Relaxed structures from a DFT study of these cases:
- Zr (P63/mmc)
- pseudomorphic Zr on V(100)

They can include metastable forms and reference structures, such as a clean host or a free molecule. Learned potentials proposed many of the starting structures, and made any amorphous part.

Whole layers (V10Zr, net moment 0.2 μB), relaxed in r2SCAN+rVV10 with the first 2 atoms held:
11
Lattice="2.9752 0 0 0 2.9752 0 0 0 35.4" pbc="T T F"
V 0 0 2
V 1.488 1.488 3.488
V 2.971 0 4.962
V 1.477 1.488 6.475
V 2.959 0 7.955
V 1.467 1.488 9.44
V 2.953 0 10.924
V 1.467 1.488 12.431
V 2.957 0 13.913
V 1.472 1.488 15.359
Zr 2.96 0 17.228

Whole layers (V10Zr, net moment 0.3 μB), relaxed in PBEsol with the first 2 atoms held:
11
Lattice="2.9587 0 0 0 2.9587 0 0 0 35.2035" pbc="T T F"
V 0 0 1.989
V 1.479 1.479 3.468
V 2.957 0 4.903
V 1.476 1.479 6.423
V 2.953 0 7.893
V 1.471 1.479 9.369
V 2.948 0 10.843
V 1.466 1.479 12.341
V 2.944 0 13.822
V 1.464 1.479 15.247
Zr 2.942 0 17.091

Whole layers (V10Zr, net moment 0.2 μB), relaxed in rev-vdW-DF2 with the first 2 atoms held:
11
Lattice="2.976 0 0 0 2.976 0 0 0 35.4096" pbc="T T F"
V 0 0 2
V 1.488 1.488 3.489
V 0 0 4.934
V 1.488 1.488 6.462
V 2.975 0 7.939
V 1.487 1.488 9.425
V 2.975 0 10.907
V 1.488 1.488 12.414
V 2.975 0 13.903
V 1.487 1.488 15.336
Zr 2.974 0 17.193

Whole layers (V10Zr, net moment 0.1 μB), relaxed in RPBE with the first 2 atoms held:
11
Lattice="3.0213 0 0 0 3.0213 0 0 0 35.9483" pbc="T T F"
V 0 0 2.031
V 1.511 1.511 3.542
V 3.02 0 5.017
V 1.507 1.51 6.561
V 3.015 0 8.062
V 1.503 1.51 9.57
V 3.011 0 11.076
V 1.5 1.51 12.604
V 3.009 0 14.115
V 1.498 1.51 15.577
Zr 3.009 0 17.445

Whole layers (V10Zr2, net moment 2 μB), relaxed in r2SCAN+rVV10 with the first 2 atoms held:
12
Lattice="2.9752 0 0 0 2.9752 0 0 0 35.4" pbc="T T F"
V 0 0 2
V 1.488 1.488 3.488
V 0.001 0 4.962
V 1.488 1.488 6.472
V 2.974 0 7.948
V 1.484 1.488 9.438
V 2.969 0 10.919
V 1.48 1.488 12.425
V 2.966 0 13.913
V 1.475 1.488 15.304
Zr 2.96 0 17.401
Zr 1.472 1.488 19.724

Whole layers (V10Zr2, net moment 0.4 μB), relaxed in PBEsol with the first 2 atoms held:
12
Lattice="2.9587 0 0 0 2.9587 0 0 0 35.2035" pbc="T T F"
V 0 0 1.989
V 1.479 1.479 3.468
V 2.958 2.958 4.903
V 1.477 1.478 6.423
V 2.956 2.956 7.889
V 1.476 1.476 9.373
V 2.955 2.954 10.843
V 1.475 1.474 12.347
V 2.953 2.953 13.832
V 1.473 1.474 15.202
Zr 2.951 2.953 17.234
Zr 1.471 1.473 19.55

Whole layers (V10Zr2, net moment 0.3 μB), relaxed in rev-vdW-DF2 with the first 2 atoms held:
12
Lattice="2.976 0 0 0 2.976 0 0 0 35.4096" pbc="T T F"
V 0 0 2
V 1.488 1.488 3.489
V 0.001 0 4.933
V 1.492 1.488 6.461
V 0.008 0 7.935
V 1.498 1.488 9.429
V 0.01 0 10.905
V 1.496 1.488 12.417
V 0.004 0 13.912
V 1.487 1.488 15.288
Zr 2.972 0 17.334
Zr 1.482 1.488 19.669

Whole layers (V10Zr2, net moment 1 μB), relaxed in RPBE with the first 2 atoms held:
12
Lattice="3.0213 0 0 0 3.0213 0 0 0 35.9483" pbc="T T F"
V 0 0 2.031
V 1.511 1.511 3.542
V 3.021 0 5.017
V 1.509 1.511 6.56
V 3.02 0 8.058
V 1.509 1.511 9.574
V 3.019 0 11.074
V 1.508 1.511 12.609
V 3.018 0 14.126
V 1.506 1.511 15.526
Zr 3.016 0 17.595
Zr 1.505 1.511 19.933

Whole layers (V10Zr3, net moment 0.1 μB), relaxed in r2SCAN+rVV10 with the first 2 atoms held:
13
Lattice="2.9752 0 0 0 2.9752 0 0 0 35.4" pbc="T T F"
V 0 0 2
V 1.488 1.488 3.488
V 0.001 0 4.962
V 1.489 1.488 6.476
V 0.002 0 7.955
V 1.49 1.488 9.441
V 0.003 0 10.924
V 1.493 1.488 12.439
V 0.007 0 13.917
V 1.496 1.488 15.337
Zr 0.008 0 17.303
Zr 1.496 1.488 20.163
Zr 0.008 0 22.412

Whole layers (V10Zr3), relaxed in PBEsol with the first 2 atoms held:
13
Lattice="2.9587 0 0 0 2.9587 0 0 0 35.2035" pbc="T T F"
V 0 0 1.989
V 1.479 1.479 3.468
V 0 0 4.903
V 1.48 1.479 6.424
V 0.002 0 7.892
V 1.482 1.48 9.37
V 0.004 0.001 10.845
V 1.483 1.48 12.347
V 0.002 0.001 13.826
V 1.481 1.48 15.228
Zr 0.001 0.001 17.174
Zr 1.481 1.48 19.96
Zr 0.002 0.001 22.194

Whole layers (V10Zr3), relaxed in rev-vdW-DF2 with the first 2 atoms held:
13
Lattice="2.976 0 0 0 2.976 0 0 0 35.4096" pbc="T T F"
V 0 0 2.001
V 1.488 1.488 3.489
V 0 0 4.933
V 1.489 1.488 6.463
V 0.002 0 7.938
V 1.491 1.488 9.426
V 0.004 0 10.909
V 1.491 1.488 12.419
V 0.002 0 13.909
V 1.488 1.488 15.318
Zr 0 0 17.278
Zr 1.49 1.488 20.076
Zr 0.003 0 22.327

Whole layers (V10Zr3, net moment 0.3 μB), relaxed in RPBE with the first 2 atoms held:
13
Lattice="3.0213 0 0 0 3.0213 0 0 0 35.9483" pbc="T T F"
V 0 0 2.031
V 1.511 1.511 3.542
V 0 0 5.017
V 1.51 1.51 6.561
V 3.021 0 8.061
V 1.511 1.51 9.571
V 3.02 0 11.077
V 1.508 1.51 12.611
V 3.017 0 14.118
V 1.504 1.51 15.555
Zr 3.014 0 17.531
Zr 1.503 1.51 20.405
Zr 3.014 0 22.654

Whole layers (V10Zr, net moment 1.9 μB), relaxed in PBEsol with the first 2 atoms held:
11
Lattice="2.9587 0 0 0 2.9587 0 0 0 35.2035" pbc="T T F"
V 0 0 1.989
V 1.479 1.479 3.468
V 2.957 0 4.902
V 1.475 1.479 6.424
V 2.951 0 7.892
V 1.469 1.479 9.349
V 2.945 0 10.86
V 1.464 1.479 12.346
V 2.941 2.958 13.703
Zr 1.459 1.479 15.727
V 2.937 0 17.68

Whole layers (V10Zr, net moment 2 μB), relaxed in rev-vdW-DF2 with the first 2 atoms held:
11
Lattice="2.976 0 0 0 2.976 0 0 0 35.4096" pbc="T T F"
V 0 0 2
V 1.488 1.488 3.489
V 0.002 0 4.933
V 1.493 1.488 6.464
V 0.007 0 7.94
V 1.497 1.488 9.406
V 0.011 0 10.926
V 1.499 1.488 12.422
V 0.011 0 13.789
Zr 1.503 1.488 15.828
V 0.012 0 17.809

Whole layers (V10Zr, net moment 2.1 μB), relaxed in RPBE with the first 2 atoms held:
11
Lattice="3.0213 0 0 0 3.0213 0 0 0 35.9483" pbc="T T F"
V 0 0 2.031
V 1.511 1.511 3.542
V 3.021 0 5.016
V 1.51 1.511 6.562
V 3.02 0 8.06
V 1.51 1.511 9.553
V 3.02 0 11.093
V 1.509 1.51 12.606
V 3.02 0 14.006
Zr 1.509 1.51 16.072
V 3.019 0 18.101

Whole layers (V10Zr, net moment 3.3 μB), relaxed in r2SCAN+rVV10 with the first 2 atoms held:
11
Lattice="2.9752 0 0 0 2.9752 0 0 0 35.4" pbc="T T F"
V 0 0 2
V 1.488 1.488 3.488
V 2.974 0 4.962
V 1.483 1.488 6.477
V 2.968 0 7.949
V 1.477 1.488 9.425
V 2.963 0 10.936
V 1.474 1.488 12.414
V 2.962 0 13.833
Zr 1.474 1.488 15.875
V 2.961 0 18.019
